Relaxed structures: amorphous Al50Hf36Ta14 oxide

A learned potential made each cell by melting and quenching, and DFT then relaxed it at 0 K.

A cell of the glass, with its volume free (Al17Hf13O64Ta5), relaxed in r2SCAN+rVV10:
99
Lattice="10.4727 0 0 0 10.4727 0 0 0 10.4727" pbc="T T T"
O 6.295 5.764 0.043
Al 4.114 10.18 0.136
O 3.645 6.702 0.315
O 4.727 1.334 0.352
Hf 0.801 2.339 0.401
Al 7.636 6.813 0.444
O 0.742 0.373 0.89
Hf 7.768 2.517 0.873
Al 4.835 5.592 1.022
O 4.144 3.958 1.149
Al 7.297 9.922 1.063
O 0.403 6.823 1.168
O 1.195 4.194 1.277
Hf 9.883 5.106 1.342
O 5.582 9.668 1.413
O 3.108 9.769 1.522
Hf 2.238 7.71 1.64
O 9.665 2.424 1.804
O 8.128 6.233 2.011
O 8.706 9.331 2.048
O 2.217 1.956 2.056
O 7.166 3.751 2.198
O 7.278 1.007 2.317
Al 1.739 0.197 2.379
Hf 2.655 3.839 2.651
O 5.41 5.854 2.716
O 2.427 5.948 2.776
O 1.034 8.976 2.829
Al 4.516 9.603 2.792
O 3.965 7.919 2.857
Al 7.053 5.249 3.03
O 9.807 4.539 3.266
Al 10.129 2.652 3.514
Ta 9.713 9.264 3.607
O 0.352 0.756 3.715
O 3.081 0.017 3.89
O 9.539 7.472 3.97
Ta 3.95 6.376 4.077
Ta 7.23 1.334 4.198
O 1.285 3.175 4.226
O 5.686 2.452 4.314
O 3.695 4.491 4.36
Al 9.482 5.803 4.396
O 5.402 9.669 4.397
O 8.658 2.427 4.492
O 7.74 5.476 4.695
O 8.165 10.1 4.683
O 2.836 7.782 5.08
Hf 1.82 1.153 5.21
Al 3.727 9.385 5.282
O 5.25 6.711 5.352
O 0.379 5.646 5.489
O 0.116 9.036 5.765
Al 6.368 9.54 6.025
O 3.015 2.619 6.113
O 6.453 0.999 6.178
Hf 5.005 2.723 6.177
O 7.547 8.042 6.225
O 0.488 2.028 6.321
Hf 1.4 4.033 6.28
Hf 1.271 7.345 6.323
Hf 6.799 6.162 6.407
O 2.62 10.298 6.446
O 4.757 9.204 6.743
O 5.83 4.348 6.879
O 2.53 5.585 6.945
Hf 9.129 9.078 7.187
O 8.942 0.551 7.354
O 10.145 7.208 7.649
Al 9.954 1.976 7.717
O 0.094 3.965 7.802
O 2.48 8.046 7.837
O 7.015 9.618 7.936
O 8.374 2.781 8.019
Al 3.439 9.596 7.959
O 5.041 1.919 8.126
O 7.776 5.391 8.086
O 5.619 6.818 8.188
Hf 7.105 1.249 8.302
Al 9.056 4.336 8.621
Hf 3.371 6.388 8.717
Al 6.192 4.899 8.87
Al 6.147 8.397 8.901
O 4.405 4.656 9.025
O 10.118 9.203 9.026
O 0.264 1.381 9.161
O 2.71 0.07 9.285
O 1.479 5.992 9.308
O 4.623 9.086 9.323
Ta 0.236 7.326 9.606
O 2.454 2.829 9.697
Al 0.985 10.222 9.731
Ta 4.265 2.817 9.845
O 6.509 3.248 9.766
O 9.102 6.276 10.055
O 7.559 0.712 10.232
O 9.305 3.749 10.307
O 7.237 8.395 10.337
O 1.556 8.525 10.352

A cell of the glass, with its volume free (Al19Hf13O67Ta5), relaxed in r2SCAN+rVV10:
104
Lattice="10.8096 0 0 0 10.8096 0 0 0 10.8096" pbc="T T T"
O 0.512 8.691 0.223
O 4.194 5.314 0.259
O 8.455 3.639 0.538
Hf 2.369 5.792 0.47
O 0.03 6.055 0.526
O 0.191 2.993 0.739
Al 10.046 4.502 0.656
Hf 9.447 1.609 0.929
Hf 6.929 10.446 1.208
O 5.096 0.262 1.297
O 2.261 1.164 1.288
O 6.917 8.333 1.313
O 9.14 10.405 1.316
Al 6.824 3.247 1.413
O 2.845 9.276 1.444
Hf 0.92 10.115 1.371
O 7.485 1.591 1.608
O 2.04 4.427 1.994
Hf 4.025 1.588 2.248
O 5.127 3.27 2.25
O 2.832 6.767 2.333
O 10.573 1.106 2.631
O 10.015 4.319 2.581
Hf 0.827 2.964 2.729
Al 3.397 8.334 2.817
O 7.241 4.222 2.868
O 8.487 6.791 3.064
O 0.108 9.228 3.082
Al 9.476 10.327 3.076
O 5.773 6.294 3.239
Ta 6.9 7.746 3.175
O 7.589 9.853 3.274
Al 8.68 5.076 3.403
Al 2.33 5.441 3.479
O 2.517 2.16 3.57
Al 5.509 4.53 3.582
O 4.954 8.803 3.564
O 4.51 0.724 3.964
O 2.551 9.009 4.241
O 3.782 4.904 4.416
O 1.286 4.102 4.48
O 1.283 6.549 4.53
Al 0.882 8.309 4.458
O 9.277 10.7 4.765
Ta 4.308 9.997 5.018
O 7.204 8.243 5.121
O 8.598 4.898 5.154
Al 7.632 10.002 5.151
O 5.899 3.967 5.268
O 0.458 1.639 5.481
Hf 2.376 2.31 5.518
O 8.249 2.1 5.696
Al 7.492 3.641 5.841
O 10.561 8.452 5.763
O 6.044 10.504 5.814
Al 1.257 5.292 5.871
O 2.81 0.355 5.972
Ta 9.696 1.056 6.276
Hf 4.375 4.991 6.461
O 5.662 6.361 6.555
Al 6.896 7.525 6.708
O 4.077 9.04 6.699
O 4.062 2.695 6.788
Al 9.007 5.509 6.779
O 1.809 3.741 6.863
O 10.678 5.126 6.969
O 2.575 6.107 6.955
O 8.332 10.295 6.954
O 8.574 7.133 7.122
O 7.875 4.316 7.477
Hf 10.111 8.616 7.622
O 1.545 8.707 7.658
Hf 2.851 10.161 7.697
O 9.915 2.402 7.777
O 10.637 10.703 7.766
O 6.514 8.586 8.036
Hf 6.586 10.598 8.061
O 4.649 0.456 8.178
O 6.713 1.944 8.251
Al 1.896 7.09 8.311
Ta 0.626 3.845 8.418
O 4.855 4.411 8.416
Ta 4.816 2.403 8.539
O 0.151 7.048 8.692
O 1.267 2.045 8.949
Al 10.505 1.084 9.047
Hf 8.081 3.282 9.25
O 9.869 4.346 9.489
O 1.76 4.817 9.498
O 8.921 8.196 9.676
O 8.923 1.5 9.791
O 2.667 10.387 9.76
O 6.818 6.026 9.862
O 2.608 7.397 9.917
O 3.664 2.205 9.981
Al 5.46 4.982 9.996
Hf 6.864 7.99 10.003
O 7.03 10.288 10.002
Al 2.171 1.258 10.331
Al 10.37 7.438 10.338
O 4.977 8.533 10.311
O 6.223 3.38 10.38
O 0.321 0.562 10.636
Al 3.346 8.922 10.573

A cell of the glass, with its volume free (Al17Hf13O64Ta5), relaxed in r2SCAN+rVV10:
99
Lattice="10.4998 0 0 0 10.4998 0 0 0 10.4998" pbc="T T T"
O 0.091 7.401 0.017
O 4.161 2.541 0.055
Al 10.23 0.706 0.201
O 1.976 4.558 0.221
O 3.461 8.902 0.175
O 6.268 1.286 0.275
Hf 4.428 0.3 0.425
Al 0.483 5.692 0.525
Hf 2.139 2.427 0.606
Hf 1.547 8.804 0.665
O 8.041 3.524 0.844
Hf 6.542 7.173 0.814
O 8.553 0.517 0.873
O 7.896 8.674 0.855
Hf 6.142 3.247 1.061
O 2.605 0.612 1.348
O 0.272 2.091 1.303
O 1.91 6.667 1.439
O 4.751 4.904 1.545
O 0.103 9.99 1.531
Ta 2.982 5.083 1.95
O 10.336 5.379 2.117
O 7.173 5.785 2.231
O 2.502 3.326 2.401
O 4.702 10.416 2.371
O 5.668 7.805 2.541
Hf 8.875 9.525 2.482
O 1.943 8.764 2.697
O 6.112 2.772 3.032
O 9.565 7.826 3.13
Al 3.006 10.147 3.079
Hf 0.308 1.819 3.319
Hf 8.806 4.939 3.273
Hf 0.879 7.08 3.439
Al 5.581 9.342 3.483
O 7.163 10.161 3.538
O 2.54 5.692 3.741
Al 6.208 6.496 3.692
O 9.07 2.974 3.77
O 9.517 0.466 3.877
O 2.135 0.918 3.957
O 5.078 5.29 4.344
O 3.979 9.314 4.355
Al 5.466 3.553 4.46
O 10.236 5.486 4.629
Hf 7.696 1.381 4.656
O 7.668 6.055 4.672
O 1.102 2.926 4.843
O 5.966 7.867 4.965
O 3.807 3.371 5.143
Al 2.607 2.047 5.249
O 1.283 7.844 5.208
Al 3.438 5.239 5.262
O 5.795 0.866 5.529
O 6.893 3.187 5.47
Al 4.392 8.267 5.643
Al 0.435 4.305 5.664
O 3.564 6.832 6.131
O 8.34 8.773 6.183
O 1.845 5.16 6.339
Ta 7.431 7.156 6.322
O 8.583 1.009 6.427
O 2.985 1.216 6.766
Ta 1.623 7.217 6.951
O 4.558 9.332 6.987
Al 9.504 9.856 7.08
Ta 4.995 0.729 7.204
O 0.057 3.453 7.158
Al 6.777 3.597 7.179
O 6.336 5.274 7.16
O 0.308 0.627 7.347
O 8.797 6.324 7.271
O 0.112 8.433 7.44
Al 9.561 2.013 7.604
O 5.316 2.634 7.718
O 6.23 7.616 7.821
O 8.171 3.237 8.133
O 6.471 0.277 8.339
Al 1.881 0.691 8.297
O 0.698 6.2 8.313
O 2.623 8.079 8.273
O 3.356 4.534 8.385
Hf 1.417 4.295 8.49
Al 6.278 5.936 8.796
O 8.765 9.439 8.832
O 3.735 0.244 8.911
Hf 9.461 7.366 8.851
Hf 4.472 8.449 8.886
O 1.765 2.336 9.101
Al 4.542 3.514 9.054
O 9.518 1.76 9.418
O 5.983 4.314 9.676
Al 8.851 3.413 9.803
O 10.165 4.584 9.847
O 7.746 6.495 9.753
O 1.074 10.357 9.77
O 5.099 6.774 9.906
Ta 7.427 10.277 10.024
O 5.817 9.249 10.348

A cell of the glass, with its volume free (Al19Hf13O67Ta5), relaxed in r2SCAN+rVV10:
104
Lattice="10.7247 0 0 0 10.7247 0 0 0 10.7247" pbc="T T T"
O 9.674 2.552 0.06
O 2.506 2.679 0.099
Al 3.889 3.655 0.559
Al 4.489 6.214 0.568
Hf 0.717 3.481 0.737
O 0.829 1.101 0.953
Al 9.095 9.409 0.96
O 8.489 0.348 1.053
Ta 2.837 0.895 1.08
O 7.245 3.018 1.096
Al 1.754 6.609 1.117
O 4.944 4.752 1.438
O 5.755 7.363 1.42
O 8.079 8.102 1.404
O 4.441 2.03 1.492
O 3.395 7.16 1.544
O 2.822 9.616 1.505
Hf 6.637 1.154 1.647
O 7.615 5.68 1.575
O 0.53 5.335 1.673
O 5.413 10.271 1.873
O 10.469 9.732 1.958
Al 6.495 4.293 2.13
Ta 4.484 8.689 2.27
O 2.384 3.664 2.511
O 1.113 7.54 2.548
Hf 9.984 1.031 2.558
O 10.554 2.942 2.79
O 2.645 0.802 3.015
Al 10.717 6.309 3.049
Ta 7.364 7.064 3.013
Hf 1.423 9.452 3.111
O 8.086 1.028 3.337
O 5.937 2.998 3.376
O 9.159 6.909 3.453
O 5.958 8.355 3.635
O 6.538 5.422 3.668
Hf 3.693 2.472 3.812
Al 1.08 3.802 3.753
O 3.376 8.736 3.903
O 0.244 0.226 4.105
O 0.51 5.374 4.465
Al 5.982 4.132 4.772
O 0.736 8.506 4.857
Al 7.905 0.42 4.953
O 1.933 2.872 4.992
O 4.268 4.226 5.058
O 4.477 1.444 5.202
O 7.475 7.446 5.249
O 6.333 10.47 5.212
Al 6.256 8.772 5.401
O 9.026 9.876 5.438
Al 3.336 8.043 5.534
O 2.662 6.424 5.687
Al 0.103 9.987 5.732
O 7.573 1.71 6.085
O 7.008 4.439 6.141
Hf 0.669 6.853 6.096
O 4.93 8.037 6.208
Al 5.78 1.235 6.33
Al 7.782 5.964 6.307
Al 3.46 4.999 6.417
O 9.413 6.527 6.387
Al 8.753 8.351 6.389
O 10.179 2.785 6.643
O 1.062 0.312 6.733
O 2.405 8.922 6.696
Hf 1.326 2.307 6.94
O 10.368 8.655 7.132
Al 8.688 2.248 7.34
O 7.28 8.895 7.28
O 5.395 2.721 7.427
O 2.315 4.186 7.544
O 4.596 5.689 7.568
O 3.262 1.096 7.724
O 5.874 0.272 7.86
O 7.084 6.309 7.867
O 1.107 6.565 8.056
Hf 5.458 7.615 8.182
Ta 2.593 10.096 8.174
O 8.93 0.766 8.375
Hf 6.115 4.449 8.359
O 7.812 3.097 8.596
O 3.944 8.835 8.717
O 0.87 1.899 8.875
Al 1.822 5.181 9
Hf 7.382 10.239 8.967
Hf 4.808 1.567 9.067
Hf 10.689 7.988 9.161
O 1.037 9.878 9.249
O 6.706 8.486 9.745
Hf 10.43 0.769 9.807
O 4.944 3.444 9.815
O 5.474 6.322 9.838
O 9.085 6.982 9.83
O 0.494 4.516 9.85
O 9.341 9.533 9.937
O 7.446 4.926 10.022
O 3.501 0.298 10.1
O 6.394 0.82 10.29
Al 8.183 3.362 10.318
O 1.138 7.506 10.542
O 2.945 5.343 10.563
Ta 7.411 6.779 10.591

A cell of the glass, with its volume free (Al17Hf12O62Ta5), relaxed in r2SCAN+rVV10:
96
Lattice="10.5377 0 0 0 10.5377 0 0 0 10.5377" pbc="T T T"
Hf 2.418 2.108 0.146
Hf 1.763 7.342 0.172
O 3.424 8.422 0.264
Al 7.109 4.606 0.63
Hf 7.434 7.876 0.705
Al 4.164 9.98 0.838
O 2.459 0.279 0.896
O 5.86 3.39 0.861
Hf 6.973 0.576 1.218
O 4.988 0.987 1.228
O 0.831 3.182 1.153
O 0.581 5.925 1.235
O 3.318 5.914 1.18
O 5.736 8.966 1.245
O 8.736 1.498 1.338
O 8.76 4.679 1.307
O 6.357 6.069 1.364
O 3.266 3.215 1.621
O 8.897 7.427 2.14
O 1.215 8.419 2.143
Al 4.949 2.515 2.224
Hf 1.888 4.708 2.176
Hf 10.059 2.368 2.387
Al 1.957 10.031 2.446
Ta 4.749 5.789 2.499
O 0.492 0.585 2.643
O 6.588 1.807 2.834
O 7.273 9.635 2.83
O 3.809 9.714 2.754
Al 10.307 8.029 3.047
Al 5.481 8.988 3.085
O 5.103 4.103 3.318
Hf 8.973 5.495 3.284
O 5.202 7.28 3.477
O 8.753 3.474 3.62
O 0.461 4.657 3.649
O 3.006 5.742 3.631
O 4.126 1.748 3.701
Al 7.614 2.285 4.101
Al 8.197 9.881 4.249
O 7.365 5.793 4.299
O 9.935 9.34 4.257
O 0.544 2.338 4.414
O 10.02 6.911 4.428
O 2.096 10.28 4.397
Al 3.871 0.147 4.485
O 8.768 0.98 4.494
Ta 0.38 0.533 4.761
O 5.341 9.662 4.782
Hf 4.494 2.917 5.259
O 2.617 3.689 5.306
Al 0.856 3.903 5.252
O 6.555 2.628 5.406
Al 3.062 5.434 5.365
O 7.741 8.857 5.566
Al 6.351 5.772 5.704
O 4.727 5.079 5.76
O 3.935 1.119 6.069
Hf 9.525 7.976 6.189
O 1.683 5.835 6.315
Al 6.053 8.989 6.341
O 0.398 0.51 6.598
O 10.46 3.651 6.686
O 6.254 7.18 6.82
O 7.191 4.722 6.878
Al 7.059 3 7.04
O 0.811 8.284 7.178
O 9.057 6.548 7.313
O 4.464 9.157 7.262
O 6.603 10.373 7.511
O 8.379 2.005 7.654
O 5.551 2.537 7.78
Al 1.397 6.662 7.82
O 9.151 9.44 7.764
Hf 4.388 0.688 8.024
Ta 10.221 2.776 8.303
O 2.371 0.128 8.425
Hf 7.408 6.129 8.368
Ta 0.661 9.919 8.371
Ta 8.053 0.237 8.686
O 2.844 7.039 8.765
O 1.381 2.717 9.04
Hf 4.462 8.194 9.019
O 10.021 0.846 9.111
O 0.625 6.15 9.328
O 9.484 4.05 9.379
O 6.737 4.456 9.419
O 6.246 7.43 9.494
O 4.042 2.191 9.562
Al 5.727 2.869 9.634
O 4.782 10.089 9.637
O 6.909 1.448 9.806
O 0.699 8.857 9.891
O 8.519 6.554 10.077
O 7.942 9.673 10.345
Al 9.899 5.436 10.454

A cell of the glass, with its volume free (Al17Hf13O64Ta5), relaxed in r2SCAN+rVV10:
99
Lattice="10.4804 0 0 0 10.4804 0 0 0 10.4804" pbc="T T T"
O 7.397 7.306 0.339
Al 8.734 8.413 0.339
O 0.981 5.118 0.379
O 6.386 4.963 0.497
O 6.942 2.36 0.561
Al 8.586 3.045 0.564
Hf 2.573 3.804 0.7
O 9.996 7.156 0.674
Al 4.548 9.257 1.299
O 5.954 10.317 1.317
O 0.498 0.161 1.568
Ta 6.528 6.334 1.844
O 2.208 7.365 1.788
O 9.461 3.327 2.045
Hf 9.947 5.386 1.999
O 5.04 7.683 1.958
O 8.947 9.031 1.952
O 1.943 2.53 2.123
Hf 0.676 8.576 2.06
O 3.22 10.02 2.138
Ta 6.345 1.475 2.204
O 2.847 4.788 2.487
O 8.083 5.58 2.559
O 4.844 2.349 2.779
O 8.187 0.871 2.867
Hf 1.927 0.696 3.015
Hf 3.511 6.647 3.049
O 5.281 5.464 3.056
O 7.201 3.028 3.199
O 10.324 7.104 3.208
Al 8.953 2.444 3.531
Ta 7.935 9.455 3.5
O 7.216 7.606 3.587
O 0.252 4.722 3.805
Hf 2.011 3.617 3.971
O 1.137 9.472 3.98
O 6.177 10.109 3.993
O 0.265 2.01 4.09
Hf 5.694 3.83 4.281
O 2.931 1.532 4.559
O 2.171 6.286 4.552
Al 0.274 6.298 4.722
O 4.096 8.012 4.683
O 9.042 9.592 4.915
O 3.765 4.006 5.059
Al 7.448 6.601 5.117
Al 5.422 9.065 5.226
O 8.567 2.66 5.272
O 6.682 5.066 5.449
O 5.758 2.376 5.741
O 9.114 6.36 5.654
Al 4.172 1.485 5.821
Hf 0.359 9.481 5.937
O 1.429 3.705 6.025
O 6.601 7.932 6.029
Hf 10.397 2.393 6.105
O 0.697 7.401 6.132
Hf 2.817 7.412 6.183
O 4.891 10.381 6.329
O 0.62 0.722 6.753
Al 3.119 3.931 6.756
Hf 7.401 2.77 7.041
O 2.826 5.663 7.126
O 3.279 2.185 7.19
O 2.135 9.076 7.223
Al 9.574 7.029 7.299
O 8.37 1.083 7.429
O 9.504 8.851 7.403
O 9.457 3.564 7.508
O 4.441 7.684 7.497
Al 6.37 7.712 7.806
Al 5.431 0.194 8.044
O 4.469 4.26 8.065
O 8.013 6.865 8.196
Al 8.42 10.014 8.193
O 6.694 9.438 8.319
O 5.995 1.831 8.391
O 7.112 4.138 8.574
O 0.043 6.125 8.565
Ta 4.002 6.049 8.727
O 3.839 0.229 8.75
Al 2.815 1.746 8.876
O 5.826 6.483 9.013
Hf 10.432 4.116 9.098
Ta 2.567 9.239 9.146
O 1.77 3.273 9.163
O 2.42 7.104 9.156
O 1.562 0.534 9.449
Al 7.44 5.717 9.525
Hf 5.541 3.411 9.685
O 9.088 9.901 9.866
Al 0.897 6.846 10.03
O 9.807 2.194 10.093
O 4.019 8.736 10.209
O 3.85 2.422 10.264
O 1.056 8.73 10.292
Al 0.023 0.542 10.382
O 8.876 4.709 10.377
O 3.932 5.106 10.405
